Relaxed crystal structures

Al2SbAs (Pmc21), relaxed in r2SCAN+rVV10:
{"group": "Pmc2_1", "cell": {"a": 4.162, "b": 7.22, "c": 6.866}, "sites": [["Al", "2a", 0, 0.3476, 0], ["Al", "2b", 0.5, 0.8171, 0.9727], ["As", "2a", 0, 0.3384, 0.3605], ["Sb", "2b", 0.5, 0.8312, 0.3595]]}

Al2SbAs (Pmn21), relaxed in r2SCAN+rVV10:
{"group": "Pmn2_1", "cell": {"a": 4.162, "b": 7.231, "c": 6.852}, "sites": [["Al", "2a", 0, 0.1019, 0], ["Al", "2a", 0, 0.4302, 0.528], ["Sb", "2a", 0, 0.0895, 0.3849], ["As", "2a", 0, 0.4264, 0.8924]]}

Al2SbAs (R3m), relaxed in r2SCAN+rVV10:
{"group": "R3m", "cell": {"a": 4.179, "c": 20.526}, "sites": [["Al", "3a", 0, 0, 0], ["Al", "3a", 0, 0, 0.4892], ["As", "3a", 0, 0, 0.1198], ["Sb", "3a", 0, 0, 0.6186]]}

BeSb2 (C2/c), relaxed in r2SCAN+rVV10:
{"group": "C2/c", "cell": {"a": 11.875, "b": 11.87, "c": 9.288, "beta": 108.61}, "sites": [["Be", "8f", 0.918, 0.1866, 0.9213], ["Be", "8f", 0.6683, 0.9377, 0.9183], ["Sb", "4e", 0, 0.0816, 0.75], ["Sb", "4e", 0, 0.5428, 0.75], ["Sb", "8f", 0.7299, 0.8128, 0.7469], ["Sb", "8f", 0.1726, 0.9383, 0.9423], ["Sb", "8f", 0.9214, 0.6877, 0.9396]]}

Al2SbAs (Pmn21), relaxed in r2SCAN+rVV10:
{"group": "Pmn2_1", "cell": {"a": 4.164, "b": 14.462, "c": 6.858}, "sites": [["Al", "2a", 0, 0.0432, 0], ["Al", "2a", 0, 0.2256, 0.4963], ["Al", "2a", 0, 0.6927, 0.5219], ["Al", "2a", 0, 0.5393, 0.0174], ["Sb", "2a", 0, 0.0507, 0.3811], ["Sb", "2a", 0, 0.2178, 0.8821], ["As", "2a", 0, 0.6973, 0.8836], ["As", "2a", 0, 0.5346, 0.3868]]}

Al2SbAs (Pmn21), relaxed in HSEsol:
{"group": "Pmn2_1", "cell": {"a": 4.155, "b": 7.197, "c": 6.816}, "sites": [["Al", "2a", 0, 0.1014, 0], ["Al", "2a", 0, 0.43, 0.5279], ["Sb", "2a", 0, 0.0891, 0.3852], ["As", "2a", 0, 0.4265, 0.8928]]}

Al2SbAs (Pmn21), relaxed in r2SCAN+rVV10:
{"group": "Pmn2_1", "cell": {"a": 4.177, "b": 8.375, "c": 5.893}, "sites": [["Al", "2a", 0, 0.1116, 0], ["Al", "2a", 0, 0.6409, 0.0364], ["Sb", "2a", 0, 0.3679, 0.2658], ["As", "2a", 0, 0.8853, 0.2679]]}
